Relaxed structures: P42/nmc Zn3P2(100) on P42/mnm SnO2(100)

1 cell of Zn3P2(100) on 6 of SnO2(100), with [010] along [01-2]; the film is strained by +2.9% and −1.8% in the plane and −0.4% along its normal. The learned potential PET-MAD placed the film on the substrate, for up to three pairs of terminations. DFT then relaxed up to 6 Å on each side of the interface, with the rest of the substrate held and the rest of the film rigid, and the same atoms of each slab alone.

The interface (96 O, 48 P, 48 Sn and 72 Zn atoms), relaxed in r2SCAN+rVV10:
264
Lattice="6.4097 4.7519 0 -6.4097 9.5039 0 0 0 57.6" pbc="T T F"
O -0.001 1.725 6.736
O -3.206 6.477 6.736
O -0.001 6.477 6.736
O 3.204 6.477 6.736
O -3.206 11.229 6.736
O -0.001 11.229 6.736
Sn 1.601 2.321 7.77
Sn -1.603 7.073 7.77
Sn 1.601 7.073 7.77
Sn 4.806 7.073 7.77
Sn -1.603 11.825 7.77
Sn 1.601 11.825 7.77
O 0 3.425 8.629
O 3.205 3.425 8.629
O -3.205 8.177 8.629
O 0 8.177 8.629
O 3.205 8.177 8.629
O 0 12.929 8.629
O -1.604 5.725 9.287
O 1.601 5.725 9.287
O 4.806 5.725 9.287
O -4.809 10.477 9.287
O -1.604 10.477 9.287
O 1.601 10.477 9.287
Sn -0.001 0.005 10.172
Sn -3.206 4.757 10.172
Sn -0.001 4.757 10.172
Sn 3.203 4.757 10.172
Sn -3.206 9.509 10.172
Sn -0.001 9.509 10.172
O -1.604 3.822 11.079
O 1.601 3.822 11.079
O 4.806 3.822 11.079
O -4.809 8.574 11.079
O -1.604 8.574 11.079
O 1.601 8.574 11.079
O 0 1.451 11.631
O -3.205 6.203 11.631
O 0 6.203 11.631
O 3.205 6.203 11.631
O -3.205 10.955 11.631
O 0 10.955 11.631
Sn -1.602 2.376 12.544
Sn 1.602 2.376 12.544
Sn -4.807 7.128 12.544
Sn -1.602 7.128 12.544
Sn 1.602 7.128 12.544
Sn -1.602 11.88 12.544
O 0 3.3 13.467
O 3.205 3.3 13.467
O -3.205 8.052 13.467
O 0 8.052 13.467
O 3.205 8.052 13.467
O 0 12.803 13.467
O -1.602 5.676 13.996
O 1.602 5.676 13.996
O 4.807 5.676 13.996
O -4.807 10.427 13.996
O -1.602 10.427 13.996
O 1.602 10.427 13.996
Sn 0 0 14.92
Sn -3.205 4.752 14.92
Sn 0 4.752 14.92
Sn 3.205 4.752 14.92
Sn -3.205 9.504 14.92
Sn 0 9.504 14.92
O -1.602 3.828 15.843
O 1.602 3.828 15.843
O 4.807 3.828 15.843
O -4.807 8.58 15.843
O -1.602 8.58 15.843
O 1.602 8.58 15.843
O 0 1.452 16.372
O -3.205 6.204 16.372
O 0 6.204 16.372
O 3.205 6.204 16.372
O -3.205 10.956 16.372
O 0 10.956 16.372
Sn -1.602 2.376 17.296
Sn 1.602 2.376 17.296
Sn -4.807 7.128 17.296
Sn -1.602 7.128 17.296
Sn 1.602 7.128 17.296
Sn -1.602 11.88 17.296
O 0 3.3 18.219
O 3.205 3.3 18.219
O -3.205 8.052 18.219
O 0 8.052 18.219
O 3.205 8.052 18.219
O 0 12.803 18.219
O -1.602 5.676 18.748
O 1.602 5.676 18.748
O 4.807 5.676 18.748
O -4.807 10.427 18.748
O -1.602 10.427 18.748
O 1.602 10.427 18.748
Sn 0 0 19.672
Sn -3.205 4.752 19.672
Sn 0 4.752 19.672
Sn 3.205 4.752 19.672
Sn -3.205 9.504 19.672
Sn 0 9.504 19.672
O -1.601 3.823 20.61
O 1.587 3.808 20.598
O 4.803 3.843 20.598
O -4.82 8.588 20.584
O -1.601 8.565 20.558
O 1.6 8.578 20.561
O -3.241 6.187 21.129
O -0.012 6.213 21.095
O 3.174 6.21 21.118
O -3.166 10.942 21.142
O -0.024 1.414 21.171
O -0.028 10.953 21.153
Sn 1.603 2.311 22.043
Sn -1.606 7.126 22.002
Sn 1.573 7.152 22.009
Sn 4.771 7.111 22.056
Sn -1.594 11.94 22.095
Sn 1.547 11.904 22.052
O -3.219 8.076 22.827
O 3.145 3.346 22.905
O 0.013 8.15 22.89
O 3.16 8.095 22.948
O -0.02 3.226 23.031
O -0.021 12.889 23.035
O -1.618 5.719 23.471
O 1.458 5.793 23.521
O 4.585 5.789 23.6
O -4.664 10.478 23.6
O -1.575 10.533 23.616
O 1.595 10.555 23.61
Sn -3.129 9.392 24.3
Sn -0.094 4.686 24.44
Sn 3.003 4.718 24.361
Sn 3.198 9.495 24.387
Sn -0.01 9.458 24.481
Sn 6.275 4.923 24.648
O -1.582 8.261 25.068
O 4.451 3.932 25.44
O -1.684 4.218 25.565
O 1.472 4.226 25.561
O -4.451 8.503 25.582
O 1.659 8.905 25.569
P -4.007 7.671 26.948
P -0.802 10.361 26.997
Zn -1.496 12.513 26.977
Zn -1.742 8.091 27.051
Zn 1.506 10.23 27.186
P 2.126 2.057 28.603
P -0.835 6.695 28.701
P 5.43 4.332 28.818
Zn -4.947 8.694 28.774
P 2.397 9.011 28.945
Zn -2.273 10.382 28.864
Zn -0.183 1.706 29.072
Zn -1.808 4.686 29.057
Zn 3.159 4.092 29.244
Zn 1.322 7.029 29.185
Zn -1.828 7.869 30.49
Zn 1.368 10.383 30.523
Zn 1.572 2.663 30.809
P -0.929 3.113 30.808
Zn -0.468 12.68 30.818
P 2.245 5.486 30.859
P -4.179 7.845 30.892
P -0.989 10.203 30.86
Zn 3.138 7.701 31.127
Zn -0.047 5.28 31.246
P 5.429 4.224 32.85
Zn -0.072 8.799 32.849
Zn -0.496 1.811 32.855
P 2.175 1.913 32.857
Zn 3.125 4.55 32.855
Zn -3.322 6.415 32.853
P -1.027 6.671 32.851
P 2.227 8.991 32.852
Zn -4.708 9.072 32.856
Zn -1.929 11.099 32.852
Zn -0.155 5.312 34.569
Zn 3.093 7.627 34.568
P -4.21 7.775 34.829
P -0.971 10.177 34.825
Zn -0.319 12.698 34.819
Zn 1.546 2.884 34.866
P -0.976 3.049 34.862
P 2.198 5.405 34.862
Zn -1.867 7.957 35.121
Zn 1.382 10.262 35.115
Zn -0.465 1.749 36.831
P 2.205 1.851 36.835
P 5.459 4.16 36.829
Zn -1.857 4.414 36.838
Zn 3.152 4.472 36.834
P -0.995 6.591 36.833
Zn 1.302 6.782 36.839
P 2.259 8.909 36.836
Zn -4.683 9.012 36.836
Zn -1.9 11.03 36.832
Zn -1.864 7.95 38.551
Zn 1.382 10.263 38.557
Zn 1.549 2.881 38.807
P -0.973 3.044 38.803
P 2.2 5.402 38.807
P -4.209 7.775 38.843
P -0.974 10.178 38.837
Zn -0.318 12.699 38.841
Zn -0.154 5.307 39.097
Zn 3.097 7.621 39.102
Zn -0.496 1.811 40.815
P 2.175 1.913 40.817
P 5.429 4.224 40.81
Zn 3.125 4.55 40.815
Zn -3.322 6.415 40.813
P -1.027 6.671 40.812
Zn -0.072 8.799 40.81
P 2.227 8.991 40.812
Zn -4.708 9.072 40.816
Zn -1.929 11.099 40.812
Zn -0.155 5.312 42.529
Zn 3.093 7.627 42.528
Zn 1.546 2.884 42.826
P -0.976 3.049 42.823
P 2.198 5.405 42.822
P -4.21 7.775 42.789
P -0.971 10.177 42.786
Zn -0.319 12.698 42.779
Zn -1.867 7.957 43.082
Zn 1.382 10.262 43.075
Zn -0.465 1.749 44.791
P 2.205 1.851 44.796
P 5.459 4.16 44.789
Zn -1.857 4.414 44.798
Zn 3.152 4.472 44.794
P -0.995 6.591 44.793
Zn 1.302 6.782 44.799
P 2.259 8.909 44.797
Zn -4.683 9.012 44.797
Zn -1.9 11.03 44.792
Zn 1.272 10.363 46.316
Zn -1.896 7.953 46.489
P -0.963 2.994 46.721
P 2.19 5.333 46.742
P -0.986 10.168 46.843
Zn -0.337 12.93 46.823
Zn 1.581 2.783 46.903
P -4.236 7.749 46.862
Zn -0.174 5.261 47.035
Zn 3.091 7.557 47.144
Zn -3.274 6.044 48.375
Zn 0.081 8.566 48.353
Zn -1.939 11.588 48.445
Zn -5.011 9.252 48.516
P -1.127 6.664 48.679
Zn -0.698 1.922 48.849
Zn 3.173 4.86 48.855
P 2.284 1.797 48.972
P 5.504 4.163 48.981
P 2.235 8.804 48.955
Zn -0.114 5.25 50.149
Zn 3.309 7.306 50.503
Zn 1.452 3.103 50.694
P -0.891 3.144 50.815
P 2.1 5.356 50.849

The strained slab of P42/nmc Zn3P2(100) alone (48 P and 72 Zn atoms), relaxed in r2SCAN+rVV10:
120
Lattice="6.4097 4.7519 0 -6.4097 9.5039 0 0 0 38.4" pbc="T T F"
P -1.389 10.433 7.113
P -4.796 7.89 7.154
Zn -0.732 12.688 7.358
Zn -2.57 8.456 7.521
Zn 0.822 10.541 7.845
P 1.625 2.118 9.026
P 4.833 4.492 9.068
P -1.51 6.958 9.061
Zn -4.968 9.1 9.136
Zn -2.451 10.897 9.125
P 1.839 9.125 9.324
Zn -0.677 1.783 9.514
Zn 2.643 4.207 9.577
Zn -2.42 4.968 9.632
Zn 0.644 7.217 9.648
Zn -2.368 8.214 10.863
Zn 0.875 10.537 10.952
Zn -0.869 13 11.126
Zn 1.07 2.849 11.186
P -1.471 3.261 11.179
P 1.696 5.612 11.194
P -4.728 8.038 11.287
P -1.485 10.444 11.266
Zn 2.599 7.827 11.521
Zn -0.568 5.406 11.703
Zn -1.006 2.013 13.232
P 1.664 2.115 13.234
P 4.919 4.427 13.227
Zn 2.615 4.752 13.232
Zn -3.832 6.618 13.23
P -1.537 6.873 13.228
Zn -0.582 9.001 13.227
P 1.717 9.193 13.229
Zn -5.218 9.274 13.233
Zn -2.44 11.302 13.229
Zn -0.665 5.514 14.946
Zn 2.582 7.829 14.945
Zn 1.036 3.086 15.243
P -1.486 3.251 15.239
P 1.688 5.607 15.239
P -4.72 7.977 15.206
P -1.481 10.38 15.202
Zn -0.829 12.9 15.196
Zn -2.377 8.159 15.498
Zn 0.872 10.464 15.492
Zn -0.975 1.952 17.208
P 1.695 2.053 17.212
P 4.949 4.363 17.206
Zn -2.368 4.616 17.215
Zn 2.641 4.675 17.211
P -1.505 6.793 17.21
Zn 0.792 6.984 17.216
P 1.749 9.112 17.213
Zn -5.193 9.214 17.213
Zn -2.41 11.232 17.209
Zn -2.374 8.152 18.928
Zn 0.872 10.466 18.934
Zn 1.039 3.083 19.184
P -1.483 3.246 19.18
P 1.69 5.605 19.184
P -4.719 7.978 19.221
P -1.484 10.38 19.214
Zn -0.828 12.901 19.218
Zn -0.664 5.51 19.474
Zn 2.587 7.823 19.479
Zn -1.006 2.013 21.192
P 1.664 2.115 21.194
P 4.919 4.427 21.187
Zn 2.615 4.752 21.192
Zn -3.832 6.618 21.191
P -1.537 6.873 21.189
Zn -0.582 9.001 21.187
P 1.717 9.193 21.189
Zn -5.218 9.274 21.193
Zn -2.44 11.302 21.189
Zn -0.665 5.514 22.906
Zn 2.582 7.829 22.905
Zn 1.036 3.086 23.203
P -1.486 3.251 23.2
P 1.688 5.607 23.199
P -4.72 7.977 23.166
P -1.481 10.38 23.163
Zn -0.829 12.9 23.156
Zn -2.377 8.159 23.459
Zn 0.872 10.464 23.452
Zn -0.975 1.952 25.168
P 1.695 2.053 25.173
P 4.949 4.363 25.166
Zn -2.368 4.616 25.175
Zn 2.641 4.675 25.171
P -1.505 6.793 25.17
Zn 0.792 6.984 25.176
P 1.749 9.112 25.174
Zn -5.193 9.214 25.174
Zn -2.41 11.232 25.169
Zn 0.762 10.565 26.693
Zn -2.406 8.155 26.866
P -1.473 3.196 27.098
P 1.68 5.536 27.119
P -4.746 7.951 27.239
P -1.496 10.37 27.22
Zn -0.847 13.132 27.2
Zn 1.07 2.986 27.28
Zn -0.684 5.463 27.412
Zn 2.581 7.759 27.521
Zn -0.429 8.769 28.73
Zn -3.784 6.247 28.752
Zn -2.449 11.79 28.822
Zn -5.521 9.455 28.892
P -1.637 6.866 29.056
Zn -1.208 2.124 29.227
Zn 2.663 5.063 29.231
P 1.774 2 29.349
P 1.724 9.006 29.332
P 4.993 4.365 29.358
Zn -0.625 5.452 30.526
Zn 2.799 7.509 30.88
Zn 0.941 3.306 31.07
P -1.401 3.346 31.192
P 1.59 5.558 31.226
